Relaxed structures from a DFT study of H2O2 adsorbed on α-cristobalite SiO2(101) with 4.9 single silanols per nm²

They can include metastable forms and reference structures, such as a clean host or a free molecule. Learned potentials proposed many of the starting structures, and made any amorphous part.

A slab (H18O66Si32), relaxed in r2SCAN+rVV10 with the first 40 atoms held:
116
Lattice="12.8567 0 0 -2.0524 12.6918 0 0 0 25" pbc="T T F"
H 7.08 2.814 5
H 3.353 5.987 5
H -0.375 9.16 5
H 8.755 12.333 5
H 1.73 0.184 5.474
H 10.859 3.357 5.474
H 7.132 6.53 5.474
H 3.405 9.703 5.474
O 5.86 1.102 6.332
O 2.133 4.275 6.332
O 11.262 7.448 6.332
O 7.535 10.621 6.332
Si 6.589 2.542 6.355
Si 2.862 5.715 6.355
Si -0.866 8.888 6.355
Si 8.264 12.061 6.355
Si 2.254 0.294 6.843
O 9.267 0.518 6.773
Si 11.383 3.467 6.843
O 5.539 3.691 6.773
Si 7.656 6.64 6.843
O 1.812 6.864 6.773
Si 3.929 9.813 6.843
O 10.941 10.037 6.773
O 0 2.816 6.898
O 9.129 5.989 6.898
O 5.402 9.162 6.898
O 1.675 12.335 6.898
Si 5.232 0.017 7.345
O 2.383 1.84 7.29
Si 1.505 3.19 7.345
O 11.512 5.013 7.29
Si 10.634 6.363 7.345
O 7.785 8.186 7.29
Si 6.907 9.536 7.345
O 4.058 11.358 7.29
O 7.806 2.577 7.414
O 4.078 5.75 7.414
O 0.351 8.923 7.414
O 9.48 12.096 7.414
Si 1.643 8.062 7.848
Si 9.106 1.721 7.854
O 10.409 2.675 7.863
Si 5.377 4.893 7.857
O 6.681 5.848 7.862
O 2.953 9.012 7.866
Si 10.783 11.239 7.851
O -0.774 12.196 7.863
O 5.257 0.66 8.821
O 1.536 3.837 8.82
O 10.685 7.011 8.816
O 6.908 10.126 8.855
O 1.369 7.479 9.326
O 8.929 1.165 9.362
O 5.194 4.336 9.364
O 10.609 10.668 9.353
O 0.091 2.156 10.22
O 9.197 5.346 10.195
Si 10.002 6.751 10.242
O 1.795 11.651 10.238
Si 4.6 0.394 10.265
Si 0.868 3.577 10.258
Si 6.272 9.913 10.327
O 5.463 8.517 10.371
O 3.561 1.585 10.604
O -0.166 4.769 10.599
O 8.991 7.967 10.564
O 5.308 11.159 10.674
Si 1.908 7.646 10.842
Si 9.408 1.388 10.895
Si 5.654 4.537 10.907
O 3.365 6.975 10.938
Si -1.752 10.881 10.881
O 10.878 0.773 11.146
O 7.139 3.946 11.143
O -0.284 10.271 11.13
O 2.069 9.205 11.233
O 9.524 2.956 11.272
O 5.746 6.091 11.332
O -1.655 12.443 11.268
O 5.762 0.436 11.384
Si 12.43 1.134 11.373
O 2.026 3.591 11.387
Si 8.684 4.33 11.357
O 11.143 6.757 11.388
Si 4.84 7.434 11.415
O 7.455 9.898 11.445
Si 1.276 10.602 11.369
Si 3.342 2.719 11.742
Si -0.395 5.89 11.747
Si 8.811 9.071 11.729
O 4.62 3.703 11.833
O 0.876 6.882 11.832
O 10.052 10.093 11.826
Si 5.042 12.306 11.793
O 8.361 0.622 11.856
O -0.188 1.831 12.829
O 8.926 5.072 12.797
O 1.52 11.266 12.836
O 4.702 8.022 12.9
H 9.829 5.003 13.143
H 8.77 7.311 13.121
H 0.723 1.795 13.155
O 2.978 2.004 13.162
O -0.759 5.163 13.159
O 8.655 8.273 13.158
H 2.421 11.197 13.184
O 4.683 11.675 13.238
H 3.387 1.152 13.347
H -0.398 4.282 13.308
H 5.405 8.401 13.454
H 5.376 11.195 13.727
H 7.426 8.7 14.192
O 6.778 10.44 14.544
O 6.6 9.006 14.651
H 6.923 10.675 15.47

A slab (H18O66Si32), relaxed in r2SCAN+rVV10 with the first 40 atoms held:
116
Lattice="12.8567 0 0 -2.0524 12.6918 0 0 0 25" pbc="T T F"
H 7.08 2.814 5
H 3.353 5.987 5
H -0.375 9.16 5
H 8.755 12.333 5
H 1.73 0.184 5.474
H 10.859 3.357 5.474
H 7.132 6.53 5.474
H 3.405 9.703 5.474
O 5.86 1.102 6.332
O 2.133 4.275 6.332
O 11.262 7.448 6.332
O 7.535 10.621 6.332
Si 6.589 2.542 6.355
Si 2.862 5.715 6.355
Si -0.866 8.888 6.355
Si 8.264 12.061 6.355
Si 2.254 0.294 6.843
O 9.267 0.518 6.773
Si 11.383 3.467 6.843
O 5.539 3.691 6.773
Si 7.656 6.64 6.843
O 1.812 6.864 6.773
Si 3.929 9.813 6.843
O 10.941 10.037 6.773
O 0 2.816 6.898
O 9.129 5.989 6.898
O 5.402 9.162 6.898
O 1.675 12.335 6.898
Si 5.232 0.017 7.345
O 2.383 1.84 7.29
Si 1.505 3.19 7.345
O 11.512 5.013 7.29
Si 10.634 6.363 7.345
O 7.785 8.186 7.29
Si 6.907 9.536 7.345
O 4.058 11.358 7.29
O 7.806 2.577 7.414
O 4.078 5.75 7.414
O 0.351 8.923 7.414
O 9.48 12.096 7.414
Si 5.372 4.89 7.849
Si 1.654 8.066 7.85
Si 9.104 1.718 7.855
O 10.406 2.676 7.864
O 6.681 5.84 7.866
O 2.954 9.023 7.863
Si 10.781 11.239 7.854
O -0.774 12.194 7.862
O 5.268 0.667 8.818
O 1.529 3.838 8.821
O 10.638 6.968 8.847
O 6.936 10.175 8.824
O 5.113 4.309 9.331
O 8.918 1.138 9.351
O 1.481 7.493 9.35
O 10.604 10.674 9.358
O 0.077 2.164 10.218
O 5.548 8.464 10.243
O 1.776 11.67 10.21
Si 4.603 0.399 10.257
Si 0.874 3.571 10.264
Si 10.009 6.752 10.316
Si 6.288 9.905 10.272
O 9.213 5.345 10.362
O 3.57 1.589 10.601
O -0.142 4.774 10.631
O 5.24 11.086 10.616
O 9.023 7.975 10.678
Si 5.648 4.468 10.849
Si 9.392 1.333 10.889
Si 1.99 7.707 10.874
Si -1.759 10.891 10.887
O 7.109 3.798 10.955
O 10.875 0.738 11.119
O 3.457 7.087 11.11
O -0.288 10.273 11.122
O 9.487 2.892 11.292
O 5.813 6.024 11.253
O 2.097 9.27 11.258
O -1.641 12.457 11.266
O 5.763 0.411 11.382
Si 12.415 1.132 11.364
O 2.033 3.58 11.389
Si 8.6 4.24 11.385
O 11.197 6.763 11.425
Si 5.013 7.421 11.372
O 7.45 9.954 11.393
Si 1.26 10.645 11.361
Si 5.022 12.228 11.747
O 8.358 0.515 11.828
Si 3.345 2.707 11.753
O 4.621 3.696 11.835
Si -0.315 5.923 11.752
O 0.939 6.928 11.824
Si 8.78 9.128 11.799
O 10.055 10.121 11.851
O -0.233 1.847 12.817
O 5.234 8.088 12.84
O 1.485 11.345 12.817
O 8.575 4.814 12.896
H 9.157 5.56 13.137
H 0.662 1.797 13.18
O 2.988 1.983 13.166
O -0.536 5.25 13.229
H 6.128 8.031 13.204
O 8.427 8.495 13.246
H 2.386 11.293 13.166
O 4.653 11.533 13.173
H 3.338 1.097 13.313
H -0.467 4.29 13.297
H 5.081 10.698 13.39
H 9.083 7.963 13.722
H 10.988 6.06 14.103
O 10.112 6.471 14.283
H 9.08 5.08 15.042
O 9.661 5.744 15.451

A slab (H18O66Si32), relaxed in r2SCAN+rVV10 with the first 40 atoms held:
116
Lattice="12.8567 0 0 -2.0524 12.6918 0 0 0 25" pbc="T T F"
H 7.08 2.814 5
H 3.353 5.987 5
H -0.375 9.16 5
H 8.755 12.333 5
H 1.73 0.184 5.474
H 10.859 3.357 5.474
H 7.132 6.53 5.474
H 3.405 9.703 5.474
O 5.86 1.102 6.332
O 2.133 4.275 6.332
O 11.262 7.448 6.332
O 7.535 10.621 6.332
Si 6.589 2.542 6.355
Si 2.862 5.715 6.355
Si -0.866 8.888 6.355
Si 8.264 12.061 6.355
Si 2.254 0.294 6.843
O 9.267 0.518 6.773
Si 11.383 3.467 6.843
O 5.539 3.691 6.773
Si 7.656 6.64 6.843
O 1.812 6.864 6.773
Si 3.929 9.813 6.843
O 10.941 10.037 6.773
O 0 2.816 6.898
O 9.129 5.989 6.898
O 5.402 9.162 6.898
O 1.675 12.335 6.898
Si 5.232 0.017 7.345
O 2.383 1.84 7.29
Si 1.505 3.19 7.345
O 11.512 5.013 7.29
Si 10.634 6.363 7.345
O 7.785 8.186 7.29
Si 6.907 9.536 7.345
O 4.058 11.358 7.29
O 7.806 2.577 7.414
O 4.078 5.75 7.414
O 0.351 8.923 7.414
O 9.48 12.096 7.414
Si 5.374 4.891 7.849
Si 10.784 11.241 7.843
Si 9.105 1.718 7.856
O 10.406 2.676 7.863
O 6.681 5.843 7.866
Si 1.648 8.064 7.851
O 2.953 9.017 7.864
O -0.774 12.199 7.862
O 5.267 0.665 8.821
O 1.534 3.845 8.817
O 10.626 6.985 8.838
O 6.946 10.145 8.841
O 5.151 4.301 9.335
O 1.422 7.49 9.342
O 10.623 10.657 9.337
O 8.928 1.146 9.357
O 0.052 2.201 10.215
O 1.816 11.655 10.232
Si 4.618 0.399 10.268
Si 0.862 3.601 10.257
O 9.216 5.358 10.346
Si 10.003 6.773 10.309
O 5.481 8.498 10.274
Si 6.284 9.9 10.291
O 3.574 1.581 10.615
O -0.142 4.814 10.606
O 5.28 11.124 10.613
O 9.005 7.992 10.669
Si -1.719 10.914 10.849
Si 9.413 1.342 10.893
Si 5.649 4.487 10.862
Si 1.958 7.669 10.86
O 7.122 3.853 11.044
O 3.42 7.015 11.005
O 10.891 0.738 11.127
O -0.265 10.277 11.115
O 2.105 9.23 11.25
O -1.6 12.484 11.191
O 9.517 2.909 11.281
O 5.791 6.043 11.26
O 5.785 0.429 11.388
Si 12.435 1.14 11.351
O 2.024 3.586 11.382
Si 8.64 4.258 11.388
O 11.191 6.81 11.407
Si 4.944 7.42 11.367
O 7.434 9.913 11.436
Si 1.291 10.618 11.368
Si 3.337 2.716 11.748
O 8.374 0.546 11.844
O 4.617 3.7 11.829
Si -0.358 5.927 11.764
O 0.925 6.907 11.845
Si 8.818 9.16 11.776
O 10.069 10.179 11.81
Si 5.045 12.248 11.756
O -0.189 1.798 12.822
O 5.128 8.067 12.835
O 1.512 11.292 12.834
O 8.673 4.863 12.906
H 0.718 1.762 13.157
O 2.965 2.014 13.169
O -0.709 5.22 13.184
H 2.414 11.246 13.182
O 4.681 11.531 13.171
H 9.536 5 13.315
O 8.712 8.549 13.29
H 3.391 1.178 13.383
H -0.325 4.357 13.371
H 5.102 10.687 13.372
H 5.574 7.455 13.465
H 7.212 5.723 13.794
H 9.554 8.542 13.757
O 6.545 6.259 14.268
H 7.715 7.696 14.606
O 7.37 7.002 15.197

A slab (H18O66Si32), relaxed in r2SCAN+rVV10 with the first 40 atoms held:
116
Lattice="12.8567 0 0 -2.0524 12.6918 0 0 0 25" pbc="T T F"
H 7.08 2.814 5
H 3.353 5.987 5
H -0.375 9.16 5
H 8.755 12.333 5
H 1.73 0.184 5.474
H 10.859 3.357 5.474
H 7.132 6.53 5.474
H 3.405 9.703 5.474
O 5.86 1.102 6.332
O 2.133 4.275 6.332
O 11.262 7.448 6.332
O 7.535 10.621 6.332
Si 6.589 2.542 6.355
Si 2.862 5.715 6.355
Si -0.866 8.888 6.355
Si 8.264 12.061 6.355
Si 2.254 0.294 6.843
O 9.267 0.518 6.773
Si 11.383 3.467 6.843
O 5.539 3.691 6.773
Si 7.656 6.64 6.843
O 1.812 6.864 6.773
Si 3.929 9.813 6.843
O 10.941 10.037 6.773
O 0 2.816 6.898
O 9.129 5.989 6.898
O 5.402 9.162 6.898
O 1.675 12.335 6.898
Si 5.232 0.017 7.345
O 2.383 1.84 7.29
Si 1.505 3.19 7.345
O 11.512 5.013 7.29
Si 10.634 6.363 7.345
O 7.785 8.186 7.29
Si 6.907 9.536 7.345
O 4.058 11.358 7.29
O 7.806 2.577 7.414
O 4.078 5.75 7.414
O 0.351 8.923 7.414
O 9.48 12.096 7.414
Si 9.108 1.72 7.849
O 10.408 2.677 7.863
Si 5.378 4.892 7.85
O 6.679 5.848 7.865
Si 1.648 8.062 7.851
O 2.952 9.018 7.865
Si 10.781 11.238 7.854
O -0.774 12.194 7.863
O 5.239 0.663 8.82
O 1.542 3.846 8.816
O 10.667 7.012 8.819
O 6.881 10.17 8.835
O 8.936 1.147 9.347
O 5.204 4.301 9.35
O 1.438 7.461 9.334
O 10.596 10.666 9.353
O 0.141 2.154 10.237
O 9.202 5.362 10.227
Si 4.605 0.42 10.28
Si 0.888 3.589 10.26
Si 10 6.772 10.262
O 5.495 8.526 10.337
Si 6.27 9.948 10.315
O 1.803 11.679 10.293
O 3.566 1.614 10.621
O -0.153 4.771 10.604
O 8.993 7.981 10.603
O 5.259 11.146 10.712
Si 9.445 1.375 10.868
Si 5.706 4.519 10.872
Si 1.947 7.655 10.86
Si -1.754 10.861 10.882
O 10.915 0.759 11.103
O 7.174 3.905 11.143
O 3.412 7.012 11.053
O -0.281 10.241 11.091
O 9.575 2.946 11.225
O 2.091 9.219 11.219
O 5.8 6.076 11.252
O -1.626 12.425 11.266
O 5.799 0.504 11.364
Si 12.462 1.116 11.368
O 2.064 3.639 11.374
Si 8.723 4.307 11.364
O 11.162 6.769 11.387
Si 4.931 7.436 11.4
O 7.475 9.979 11.391
Si 1.264 10.596 11.38
Si -0.379 5.901 11.746
O 8.399 0.62 11.831
Si 3.36 2.756 11.751
O 4.698 3.683 11.847
O 0.9 6.886 11.829
Si 8.78 9.1 11.759
O 10.062 10.083 11.843
Si 5.058 12.338 11.792
O -0.178 1.806 12.831
O 8.941 4.981 12.832
O 4.997 8.008 12.91
O 1.459 11.192 12.878
H 0.706 1.708 13.208
O 3.017 2.117 13.202
H 5.947 2.621 13.168
H 9.847 4.952 13.171
O -0.735 5.177 13.162
H 5.842 8.323 13.248
O 8.456 8.382 13.18
H 2.351 11.119 13.236
O 4.769 11.669 13.243
H -0.365 4.3 13.313
H 8.74 7.469 13.294
H 3.711 1.601 13.638
O 6.476 2.138 13.831
H 4.567 12.306 13.939
O 5.463 1.317 14.476
H 5.429 1.732 15.349
